Relaxed structures: I41/a BaMoO4(001) on P-4m2 AlInP2(100) [zincblende (110)]

3 cells of BaMoO4(001) on 4 of AlInP2(100), with [110] along [010]; the film is strained by +1.2% and −4.0% in the plane and +1.8% along its normal. The learned potential PET-MAD placed the film on the substrate, for up to three pairs of terminations. DFT then relaxed up to 6 Å on each side of the interface, with the rest of the substrate held and the rest of the film rigid, and the same atoms of each slab alone.

The interface (20 Al, 18 Ba, 20 In, 18 Mo, 72 O and 40 P atoms), relaxed in r2SCAN+rVV10:
188
Lattice="-7.9992 0 0 -3.9996 -11.3759 0 0 0 51.2" pbc="T T F"
P -10.004 -7.439 6.683
P -6.004 -7.439 6.683
P -6.004 -1.75 6.683
P -2.005 -1.75 6.683
In -8.005 -6.11 7.265
In -4.005 -6.11 7.265
In -8.005 -0.422 7.265
In -4.005 -0.422 7.265
P -7.999 -9.848 8.821
P -4 -9.848 8.821
Al -9.998 -8.556 8.772
Al -5.999 -8.556 8.772
P -8 -4.16 8.821
P -4 -4.16 8.821
Al -5.999 -2.868 8.772
Al -1.999 -2.868 8.772
P -9.998 -7.271 10.814
P -5.998 -7.271 10.814
P -5.998 -1.583 10.814
P -1.998 -1.583 10.814
In -7.997 -5.705 10.861
In -3.997 -5.705 10.861
In -7.997 -0.018 10.861
In -3.997 -0.018 10.861
P -7.999 -9.826 12.829
P -4 -9.826 12.829
Al -9.999 -8.532 12.829
Al -5.999 -8.532 12.829
P -7.999 -4.138 12.829
P -4 -4.138 12.829
Al -5.999 -2.844 12.829
Al -2 -2.844 12.829
P -9.999 -7.238 14.829
P -5.999 -7.238 14.829
In -7.999 -5.688 14.829
In -4 -5.688 14.829
P -5.999 -1.55 14.829
P -2 -1.55 14.829
In -4 0 14.829
In 0 0 14.829
P -7.999 -9.826 16.829
P -4 -9.826 16.829
Al -9.999 -8.532 16.829
Al -5.999 -8.532 16.829
P -7.999 -4.138 16.829
P -4 -4.138 16.829
Al -5.999 -2.844 16.829
Al -2 -2.844 16.829
P -9.999 -7.238 18.829
P -5.999 -7.238 18.829
In -7.999 -5.688 18.829
In -4 -5.688 18.829
P -5.999 -1.55 18.829
P -2 -1.55 18.829
In -4 0 18.829
In 0 0 18.829
Al -10.002 -8.613 20.781
Al -6.002 -8.616 20.772
P -8 -4.07 20.792
P -3.996 -4.05 20.812
P -8.005 -9.911 20.851
P -4.002 -9.924 20.931
Al -6.016 -2.765 20.887
Al -1.982 -2.771 20.865
P -6.024 -7.156 22.603
In -3.967 -5.766 22.64
P -9.955 -7.227 22.674
In -8.018 -5.644 22.737
In -4 -0.052 22.913
P -6.041 -1.581 23.014
P -1.968 -1.569 22.961
In -4.005 -11.269 23.172
Al -6.051 -8.324 24.607
P -7.926 -9.714 24.735
Al -9.887 -8.457 24.674
Al -5.975 -3.286 24.735
Al -2.12 -3.21 24.694
P -4.021 -4.612 24.876
P -8.071 -4.449 24.956
P -4.008 -9.47 25.077
O -6.384 -7.118 26.005
O -9.538 -7.347 26.141
O -2.516 -2.506 26.391
O -5.674 -2.735 26.469
O -0.861 -0.497 26.779
Mo -7.951 -6.968 26.977
O -10.083 -10.807 27.065
Mo -4.012 -3.087 27.255
Ba -3.953 -7.04 27.399
Ba -7.504 -10.866 27.523
Mo -11.713 -10.884 27.691
Ba -8.029 -2.935 27.688
O -7.652 -8.254 28.117
O -8.161 -5.63 28.08
O -3.664 -4.523 28.195
O -4.435 -9.395 28.443
O -4.202 -1.871 28.502
O -7.534 -0.671 29.061
O -10.272 -7.489 29.697
O -5.358 -6.45 29.718
O -6.294 -3.7 29.734
O -6.317 -11.27 29.825
O -9.255 -10.223 29.769
O -1.474 -2.765 29.799
Mo -9.787 -8.856 30.732
Mo -5.795 -5.067 30.735
Ba -5.768 -8.872 30.763
Ba -1.811 -5.133 30.776
Ba -5.731 -1.268 30.807
Mo -1.782 -1.293 30.759
O -8.404 -8.422 31.746
O -4.405 -4.63 31.746
O -0.405 -0.838 31.746
O -11.166 -9.296 31.754
O -7.166 -5.504 31.754
O -3.167 -1.712 31.754
O -9.168 -11.195 33.008
O -6.406 -10.316 33.017
O -5.168 -7.403 33.008
O -2.406 -6.524 33.017
O -9.168 -3.611 33.008
O -6.406 -2.732 33.017
Mo -7.79 -10.758 34.025
Ba -3.788 -10.759 33.963
Ba -7.788 -6.967 33.963
Mo -3.79 -6.966 34.025
Mo -7.79 -3.174 34.025
Ba -3.788 -3.175 33.963
O -8.245 -9.37 35.03
O -3.343 -8.353 35.034
O -4.245 -5.578 35.03
O -7.343 -4.561 35.034
O -8.245 -1.786 35.03
O -3.343 -0.769 35.034
O -10.24 -11.268 36.153
O -5.34 -10.252 36.153
O -6.241 -7.476 36.153
O -9.34 -6.46 36.153
O -2.241 -3.684 36.153
O -5.34 -2.668 36.153
Ba -9.787 -8.865 37.224
Mo -5.787 -8.863 37.161
Ba -5.787 -5.073 37.224
Mo -1.788 -5.071 37.161
Mo -5.787 -1.279 37.161
Ba -1.787 -1.281 37.224
O -7.166 -9.296 38.179
O -4.405 -8.422 38.17
O -3.167 -5.504 38.179
O -8.404 -4.63 38.17
O -7.166 -1.712 38.179
O -4.405 -0.838 38.17
O -5.168 -11.195 39.433
O -10.405 -10.316 39.441
O -9.168 -7.403 39.433
O -6.406 -6.524 39.441
O -5.168 -3.611 39.433
O -2.406 -2.732 39.441
Ba -7.788 -10.76 40.381
Mo -3.79 -10.758 40.449
Mo -7.79 -6.965 40.449
Ba -3.788 -6.968 40.381
Ba -7.788 -3.176 40.381
Mo -3.79 -3.174 40.449
O -4.239 -9.365 41.449
O -8.239 -5.573 41.449
O -4.239 -1.781 41.449
O -7.354 -8.36 41.452
O -3.355 -4.568 41.452
O -7.354 -0.776 41.452
O -6.202 -11.207 42.548
O -9.389 -10.315 42.538
O -10.202 -7.415 42.548
O -5.389 -6.523 42.538
O -6.202 -3.623 42.548
O -1.39 -2.731 42.538
Mo -9.793 -8.868 43.505
Mo -5.793 -5.076 43.505
Mo -1.794 -1.284 43.505
Ba -5.795 -8.865 43.642
Ba -1.795 -5.073 43.642
Ba -5.795 -1.281 43.642
O -11.189 -9.236 44.503
O -8.397 -8.502 44.503
O -7.189 -5.444 44.503
O -4.397 -4.71 44.503
O -3.189 -1.652 44.503
O -0.397 -0.918 44.503

The strained slab of I41/a BaMoO4(001) alone (18 Ba, 18 Mo and 72 O atoms), relaxed in r2SCAN+rVV10:
108
Lattice="-7.9992 0 0 -3.9996 -11.3759 0 0 0 32" pbc="T T F"
O -5.211 -11.11 7.097
O -10.417 -10.385 7.088
O -9.197 -7.33 7.096
O -6.405 -6.599 7.094
O -5.196 -3.535 7.093
O -2.4 -2.818 7.092
Ba -7.815 -10.739 7.953
Ba -3.804 -6.954 7.955
Ba -7.801 -3.163 7.953
Mo -3.811 -10.748 8.091
Mo -7.802 -6.958 8.093
Mo -3.8 -3.168 8.09
O -8.209 -5.504 9.048
O -4.205 -1.711 9.042
O -4.208 -9.296 9.052
O -7.399 -8.403 9.064
O -3.404 -4.612 9.065
O -7.401 -0.819 9.055
O -6.244 -11.245 10.145
O -9.363 -10.242 10.146
O -10.243 -7.453 10.146
O -5.363 -6.451 10.146
O -6.244 -3.661 10.146
O -1.362 -2.658 10.145
Mo -9.796 -8.846 11.146
Mo -5.797 -5.054 11.146
Mo -1.797 -1.262 11.146
Ba -5.797 -8.849 11.217
Ba -1.797 -5.056 11.217
Ba -5.796 -1.265 11.215
O -11.175 -9.279 12.163
O -8.413 -8.405 12.155
O -7.175 -5.487 12.163
O -4.413 -4.613 12.155
O -3.175 -1.695 12.163
O -0.414 -0.821 12.155
O -9.177 -11.178 13.417
O -6.414 -10.3 13.426
O -5.177 -7.386 13.417
O -2.415 -6.508 13.426
O -9.177 -3.594 13.417
O -6.415 -2.716 13.426
Mo -7.798 -10.741 14.434
Ba -3.797 -10.742 14.372
Ba -7.796 -6.95 14.372
Mo -3.799 -6.949 14.434
Mo -7.798 -3.157 14.434
Ba -3.797 -3.159 14.372
O -8.254 -9.354 15.439
O -3.352 -8.336 15.443
O -4.254 -5.562 15.439
O -7.351 -4.544 15.443
O -8.254 -1.77 15.439
O -3.352 -0.752 15.443
O -10.249 -11.252 16.562
O -5.349 -10.235 16.562
O -6.249 -7.46 16.562
O -9.349 -6.443 16.562
O -2.25 -3.668 16.562
O -5.349 -2.651 16.562
Ba -9.796 -8.849 17.633
Mo -5.796 -8.846 17.57
Ba -5.796 -5.057 17.633
Mo -1.796 -5.054 17.57
Mo -5.796 -1.262 17.57
Ba -1.796 -1.265 17.633
O -7.175 -9.279 18.588
O -4.413 -8.405 18.579
O -3.175 -5.487 18.588
O -8.413 -4.613 18.579
O -7.175 -1.695 18.588
O -4.413 -0.821 18.579
O -5.177 -11.178 19.841
O -9.177 -7.386 19.841
O -5.177 -3.594 19.841
O -10.414 -10.3 19.85
O -6.414 -6.508 19.85
O -2.415 -2.716 19.85
Ba -7.797 -10.743 20.79
Ba -3.797 -6.951 20.79
Ba -7.797 -3.159 20.79
Mo -3.799 -10.741 20.858
Mo -7.799 -6.949 20.858
Mo -3.799 -3.157 20.858
O -4.248 -9.348 21.858
O -7.363 -8.343 21.861
O -8.247 -5.556 21.858
O -3.363 -4.551 21.861
O -4.248 -1.764 21.858
O -7.363 -0.759 21.861
O -9.398 -10.299 22.947
O -5.398 -6.506 22.947
O -1.399 -2.715 22.947
O -6.211 -11.191 22.957
O -10.21 -7.399 22.957
O -6.211 -3.607 22.957
Mo -9.802 -8.851 23.914
Mo -5.802 -5.059 23.914
Mo -1.803 -1.267 23.914
Ba -5.803 -8.848 24.051
Ba -1.804 -5.056 24.051
Ba -5.803 -1.264 24.051
O -11.197 -9.219 24.912
O -8.405 -8.486 24.912
O -7.198 -5.427 24.912
O -4.406 -4.694 24.912
O -3.198 -1.635 24.912
O -0.406 -0.902 24.912

The interface (20 Al, 18 Ba, 20 In, 18 Mo, 72 O and 40 P atoms), relaxed in r2SCAN+rVV10:
188
Lattice="-7.9992 0 0 -3.9996 -11.3759 0 0 0 51.2" pbc="T T F"
P -8.002 -9.929 6.544
P -4.002 -9.929 6.544
P -8.002 -4.241 6.544
P -4.002 -4.241 6.544
Al -10.001 -8.902 7.218
Al -6.002 -8.902 7.218
Al -6.002 -3.214 7.218
Al -2.002 -3.214 7.218
In -7.998 -11.355 8.668
In -3.998 -11.355 8.668
In -7.998 -5.667 8.668
In -3.998 -5.667 8.668
P -9.999 -7.213 8.836
P -5.999 -7.213 8.836
P -5.999 -1.525 8.836
P -2 -1.525 8.836
P -7.998 -9.85 10.755
P -3.999 -9.85 10.755
Al -9.998 -8.547 10.813
Al -5.998 -8.547 10.813
P -7.998 -4.162 10.755
P -3.999 -4.162 10.755
Al -5.998 -2.859 10.813
Al -1.998 -2.859 10.813
P -9.999 -7.238 12.785
P -5.999 -7.238 12.785
In -7.999 -5.688 12.785
In -4 -5.688 12.785
P -5.999 -1.55 12.785
P -2 -1.55 12.785
In -4 0 12.785
In 0 0 12.785
P -7.999 -9.826 14.784
P -4 -9.826 14.784
Al -9.999 -8.532 14.784
Al -5.999 -8.532 14.784
P -7.999 -4.138 14.784
P -4 -4.138 14.784
Al -5.999 -2.844 14.784
Al -2 -2.844 14.784
P -9.999 -7.238 16.784
P -5.999 -7.238 16.784
In -7.999 -5.688 16.784
In -4 -5.688 16.784
P -5.999 -1.55 16.784
P -2 -1.55 16.784
In -4 0 16.784
In 0 0 16.784
P -7.999 -9.826 18.784
P -4 -9.826 18.784
Al -9.999 -8.532 18.784
Al -5.999 -8.532 18.784
P -7.999 -4.138 18.784
P -4 -4.138 18.784
Al -5.999 -2.844 18.784
Al -2 -2.844 18.784
P -9.995 -7.177 20.745
P -5.995 -7.17 20.748
In -8.004 -0.056 20.749
In -4.005 -0.058 20.748
In -3.981 -5.628 20.818
P -6.007 -1.604 20.775
In -8.008 -5.61 20.85
P -2.002 -1.616 20.851
P -8.037 -9.743 22.629
P -3.972 -9.825 22.693
Al -5.982 -8.571 22.661
Al -10.037 -8.475 22.724
Al -5.984 -2.856 22.81
P -3.977 -4.131 22.906
P -8.003 -4.15 22.987
Al -1.991 -2.756 23.01
In -8.035 -11.365 24.487
In -4.122 -6.035 24.542
In -7.887 -0.13 24.548
In -7.958 -6.163 24.574
P -5.91 -1.579 24.737
P -5.988 -7.667 24.787
P -10.078 -7.461 24.853
P -2.007 -1.353 24.968
O -8.474 -10.145 26.49
O -11.413 -10.542 26.607
O -4.769 -5.498 26.755
O -2.793 -3.685 26.825
O -7.617 -6.026 26.925
O -8.069 -2.565 27.144
Mo -9.925 -10.198 27.543
Ba -5.928 -10.166 27.587
Ba -5.496 -2.659 27.68
Ba -10.111 -6.168 27.805
Mo -6.059 -6.14 27.796
Mo -1.683 -2.726 27.807
O -10.192 -8.753 28.516
O -5.565 -7.69 28.506
O -2.455 -1.223 28.457
O -5.589 -0.141 28.654
O -6.156 -4.926 29.054
O -1.505 -3.886 29.148
O -4.334 -10.665 29.845
O -7.387 -9.602 29.888
O -8.295 -6.847 29.881
O -7.348 -2.029 29.948
O -3.461 -5.897 29.978
O -4.284 -3.023 29.966
Ba -3.871 -8.281 30.933
Mo -7.844 -8.217 30.902
Mo -3.839 -4.438 30.928
Mo -7.836 -0.641 30.901
Ba -3.82 -0.637 30.922
Ba -7.835 -4.419 31.044
O -9.222 -8.645 31.924
O -6.461 -7.771 31.916
O -5.223 -4.853 31.924
O -2.461 -3.979 31.916
O -1.223 -1.061 31.924
O -6.461 -0.187 31.916
O -7.225 -10.543 33.178
O -4.462 -9.665 33.187
O -3.225 -6.751 33.178
O -8.462 -5.873 33.187
O -7.225 -2.959 33.178
O -4.462 -2.081 33.187
Ba -9.844 -10.108 34.133
Ba -5.844 -6.316 34.133
Ba -1.844 -2.524 34.133
Mo -5.846 -10.107 34.195
Mo -9.846 -6.314 34.195
Mo -5.846 -2.522 34.195
O -6.301 -8.719 35.2
O -9.399 -7.702 35.204
O -2.302 -4.927 35.2
O -5.399 -3.91 35.204
O -6.301 -1.135 35.2
O -1.399 -0.118 35.204
O -8.297 -10.617 36.323
O -3.397 -9.6 36.323
O -4.297 -6.825 36.323
O -7.396 -5.808 36.323
O -8.297 -3.033 36.323
O -3.397 -2.016 36.323
Mo -3.844 -8.211 37.331
Mo -7.843 -4.419 37.331
Mo -3.844 -0.627 37.331
Ba -7.843 -8.214 37.394
Ba -3.844 -4.422 37.394
Ba -7.843 -0.63 37.394
O -5.223 -8.645 38.349
O -10.46 -7.771 38.34
O -9.222 -4.853 38.349
O -6.461 -3.979 38.34
O -5.223 -1.061 38.349
O -2.461 -0.187 38.34
O -11.224 -10.543 39.602
O -8.462 -9.665 39.611
O -7.225 -6.751 39.602
O -4.462 -5.873 39.611
O -3.225 -2.959 39.602
O -8.462 -2.081 39.611
Mo -9.846 -10.106 40.618
Ba -5.844 -10.108 40.55
Ba -9.844 -6.316 40.55
Mo -5.846 -6.314 40.618
Ba -5.844 -2.524 40.55
Mo -1.847 -2.522 40.618
O -10.295 -8.714 41.619
O -5.411 -7.708 41.621
O -6.295 -4.922 41.619
O -1.411 -3.916 41.621
O -2.295 -1.13 41.619
O -5.411 -0.124 41.621
O -4.258 -10.556 42.718
O -7.446 -9.664 42.708
O -8.258 -6.764 42.718
O -3.446 -5.872 42.708
O -4.258 -2.972 42.718
O -7.446 -2.08 42.708
Mo -7.85 -8.216 43.675
Mo -3.85 -4.424 43.675
Mo -7.85 -0.632 43.675
Ba -3.851 -8.213 43.812
Ba -7.851 -4.421 43.812
Ba -3.851 -0.629 43.812
O -9.245 -8.585 44.673
O -6.453 -7.851 44.673
O -5.245 -4.793 44.673
O -2.454 -4.059 44.673
O -1.246 -1.001 44.673
O -6.453 -0.267 44.673
